Relaxed crystal structures

Sr2CuGaO3S (P4/nmm), relaxed in r2SCAN+rVV10:
{"group": "P4/nmm", "origin": 2, "cell": {"a": 3.846, "c": 15.652}, "sites": [["Sr", "2c", 0.25, 0.25, 0.1836], ["Sr", "2c", 0.25, 0.25, 0.4132], ["Cu", "2a", 0.75, 0.25, 0], ["Ga", "2c", 0.25, 0.25, 0.6891], ["O", "2c", 0.25, 0.25, 0.5693], ["O", "4f", 0.75, 0.25, 0.2878], ["S", "2c", 0.25, 0.25, 0.9096]]}

GaO(OH) (Pmn21), relaxed in r2SCAN+rVV10:
{"group": "Pmn2_1", "cell": {"a": 2.952, "b": 4.327, "c": 4.886}, "sites": [["Ga", "2a", 0, 0.2234, 0], ["O", "2a", 0, 0.0078, 0.3481], ["O", "2a", 0, 0.4967, 0.643], ["H", "2a", 0, 0.3081, 0.5183]]}
